Relaxed point defects in Ca5Sb2Te2 (Cmce)

Each is one defect in a periodic cell, named by the atoms that it adds and removes. Nearby atoms may have rearranged, and its site needn't be the most stable one. Unless it was free, the lattice is the bulk crystal's, which may come from another functional.

One Te vacancy (Ca30Sb12Te11), loosely relaxed in r2SCAN+rVV10:
53
Lattice="0 -8.4923 8.5349 7.7125 4.2461 8.5349 -7.7125 4.2461 8.5349" pbc="T T T"
Sb 0.051 -1.304 2.936
Ca -1.968 1.297 2.955
Ca 1.979 1.334 3.076
Ca -1.966 -1.303 5.522
Ca 1.991 -1.312 5.56
Sb -0.036 1.321 5.608
Sb 0.002 -2.944 7.207
Ca 1.981 2.94 7.26
Ca -2.07 2.955 7.285
Te -3.14 -0.019 8.527
Ca -0.001 -0.002 8.538
Te 3.153 0.009 8.538
Ca -7.539 4.244 8.535
Te 4.621 4.241 8.533
Ca -1.965 -2.96 9.801
Ca 1.982 -2.932 9.822
Ca -5.715 1.247 9.83
Ca 5.751 1.329 9.815
Sb -0.01 2.944 9.842
Sb 0.051 -5.571 9.854
Sb -0.007 -1.308 11.485
Ca -1.996 1.325 11.496
Ca 1.967 1.291 11.52
Te -3.145 -4.251 12.801
Ca -0.006 -4.239 12.804
Te 3.152 -4.238 12.823
Te -4.565 -0.004 12.78
Te 4.568 -0.005 12.805
Ca 7.707 -0.007 12.799
Te -3.143 4.247 12.814
Ca -0.007 4.238 12.792
Te 3.151 4.236 12.769
Ca -1.982 -1.306 14.078
Ca 1.978 -1.309 14.091
Sb -0.01 1.306 14.114
Sb -0.016 -2.953 15.749
Ca -5.717 -1.259 15.767
Ca 5.758 -1.339 15.802
Ca 1.989 2.935 15.764
Ca -1.964 2.963 15.79
Sb 0.044 5.567 15.753
Te -3.155 0.005 17.069
Ca -0.007 -0.008 17.06
Te 3.152 -0.008 17.066
Ca -2.075 -2.97 18.325
Ca 1.972 -2.943 18.326
Sb -0.006 2.929 18.382
Sb -0.04 -1.33 19.992
Ca 1.978 1.292 20.045
Ca -1.98 1.304 20.066
Ca 1.986 -1.336 22.541
Ca -1.958 -1.294 22.636
Sb 0.044 1.296 22.662

One Te vacancy (Ca30Sb12Te11, charge +1, atomic moments summing to 0.2 μB), loosely relaxed in r2SCAN+rVV10:
53
Lattice="0 -8.4923 8.5349 7.7125 4.2461 8.5349 -7.7125 4.2461 8.5349" pbc="T T T"
Sb 0.053 -1.291 2.912
Ca -1.988 1.317 2.95
Ca 1.951 1.384 3.12
Ca -1.978 -1.282 5.493
Ca 1.983 -1.313 5.536
Sb -0.027 1.316 5.59
Sb -0.038 -2.915 7.195
Ca 1.982 2.945 7.249
Ca -1.995 2.95 7.246
Ca -0.005 0.002 8.525
Te 3.151 -0.001 8.507
Te -3.167 0.069 8.501
Te 4.599 4.241 8.526
Sb 0.046 -5.568 9.835
Ca -1.971 -2.943 9.787
Ca 1.981 -2.922 9.819
Ca 5.723 1.325 9.814
Sb -0.02 2.938 9.835
Ca -5.78 1.151 9.867
Sb -0.019 -1.306 11.474
Ca -2 1.299 11.494
Ca 1.962 1.289 11.508
Te -3.158 4.246 12.727
Te 3.141 4.221 12.743
Ca -0.014 -4.221 12.795
Te 3.139 -4.225 12.836
Te -4.587 -0.002 12.781
Te 4.555 -0.005 12.797
Ca 7.677 -0.002 12.793
Ca -0.012 4.217 12.786
Te -3.159 -4.253 12.862
Ca -1.992 -1.291 14.076
Ca 1.97 -1.303 14.086
Sb -0.023 1.302 14.111
Sb -0.024 -2.945 15.746
Ca -5.781 -1.158 15.717
Ca 5.727 -1.331 15.777
Ca -1.967 2.948 15.796
Ca 1.988 2.92 15.754
Sb 0.047 5.562 15.75
Ca -7.64 -4.251 17.058
Te -3.177 -0.082 17.086
Ca -0.011 -0.006 17.059
Te 3.15 0.007 17.077
Ca -1.997 -2.956 18.346
Ca 1.975 -2.949 18.323
Sb -0.039 2.909 18.385
Sb -0.023 -1.323 19.994
Ca -1.992 1.288 20.077
Ca 1.975 1.301 20.054
Ca 1.959 -1.391 22.473
Ca -1.972 -1.311 22.623
Sb 0.052 1.288 22.671

One Te vacancy (Ca60Sb24Te23, charge +2), relaxed in r2SCAN+rVV10:
107
Lattice="15.425 0 0 0 0 -17.0698 7.7125 12.7384 -8.5349" pbc="T T T"
Sb 15.425 11.434 -24.296
Sb 7.817 11.457 -22.697
Ca 13.447 9.786 -22.627
Ca 17.411 9.81 -22.624
Te 12.267 12.737 -21.504
Te 19.997 8.509 -21.353
Ca 7.696 8.467 -21.308
Te 10.848 8.459 -21.342
Ca 13.428 7.208 -20.07
Ca 17.385 7.226 -20.073
Ca 9.712 11.414 -20.063
Ca 21.169 11.446 -20.071
Sb 7.7 5.534 -20.015
Sb 15.414 9.813 -20.025
Ca 17.339 3.199 -18.468
Ca 13.459 2.935 -18.371
Sb 15.386 5.606 -18.392
Ca 5.732 7.18 -18.364
Ca 9.692 7.165 -18.359
Sb 7.707 9.796 -18.403
Ca 17.411 11.435 -18.355
Ca 13.458 11.427 -18.323
Ca 7.724 4.245 -17.073
Te 10.875 4.232 -17.078
Te 12.272 8.489 -17.082
Ca 15.415 8.505 -17.069
Te 18.566 8.451 -17.079
Te 4.541 4.049 -17.015
Ca 9.73 1.304 -15.79
Sb 15.526 2.906 -15.779
Ca 13.452 5.551 -15.797
Ca 17.422 5.562 -15.768
Sb 7.692 7.165 -15.769
Ca 9.678 9.779 -15.828
Ca 21.141 9.782 -15.822
Ca 5.861 1.327 -15.73
Sb 15.43 11.432 -15.743
Sb 7.689 11.419 -14.167
Ca 13.466 1.33 -14.091
Sb 7.768 2.954 -14.1
Ca 5.74 5.536 -14.061
Ca 9.708 5.547 -14.095
Sb 15.429 7.19 -14.125
Ca 13.447 9.79 -14.088
Ca 17.431 9.79 -14.097
Ca 1.938 1.436 -13.85
Te 10.854 8.449 -12.861
Ca 7.734 0 -12.791
Te 10.877 0.005 -12.823
Te 12.293 4.242 -12.817
Ca 15.412 4.284 -12.788
Ca 7.7 8.455 -12.821
Te 20.008 8.494 -12.798
Te 18.59 12.735 -12.782
Te 3.142 4.289 -12.748
Te 12.268 12.737 -12.644
Ca 9.651 11.299 -11.759
Ca 9.716 2.944 -11.511
Ca 5.734 2.951 -11.519
Sb 7.712 5.549 -11.486
Ca 13.451 7.203 -11.549
Ca 17.424 7.188 -11.512
Sb 15.477 9.781 -11.51
Ca 21.183 11.413 -11.519
Sb 15.391 1.32 -11.442
Sb 7.708 1.306 -9.862
Ca 13.58 11.414 -9.879
Ca 1.966 2.956 -9.786
Ca 13.427 2.96 -9.784
Sb 15.399 5.574 -9.84
Ca 5.745 7.193 -9.809
Ca 9.711 7.177 -9.846
Sb 7.811 9.832 -9.83
Ca 17.443 11.431 -9.821
Te 12.255 8.69 -8.592
Te 3.152 -0.001 -8.538
Te 12.271 0.002 -8.535
Ca 15.415 -0.001 -8.537
Te 4.558 4.249 -8.522
Ca 7.704 4.236 -8.542
Te 10.855 4.293 -8.533
Ca 15.439 8.495 -8.536
Te 18.59 8.511 -8.534
Ca 5.744 1.315 -7.284
Ca 9.698 1.304 -7.26
Ca 17.404 5.572 -7.252
Sb 15.426 2.943 -7.206
Ca 13.445 5.564 -7.242
Sb 7.678 7.137 -7.214
Ca 21.169 9.812 -7.236
Ca 9.629 9.542 -7.145
Sb 7.712 2.924 -5.586
Sb 15.42 7.204 -5.593
Ca 1.999 1.324 -5.543
Ca 13.459 1.294 -5.534
Ca 5.716 5.528 -5.538
Ca 9.673 5.516 -5.534
Ca 7.735 0.003 -4.278
Te 12.282 4.224 -4.264
Te 3.138 4.283 -4.263
Ca 15.41 4.269 -4.297
Ca 9.696 2.929 -2.983
Ca 5.735 2.951 -2.985
Sb 15.523 1.283 -2.91
Sb 7.708 1.306 -1.311
Te 12.306 0.003 -0.001
Ca 15.409 -0.001 -0.002
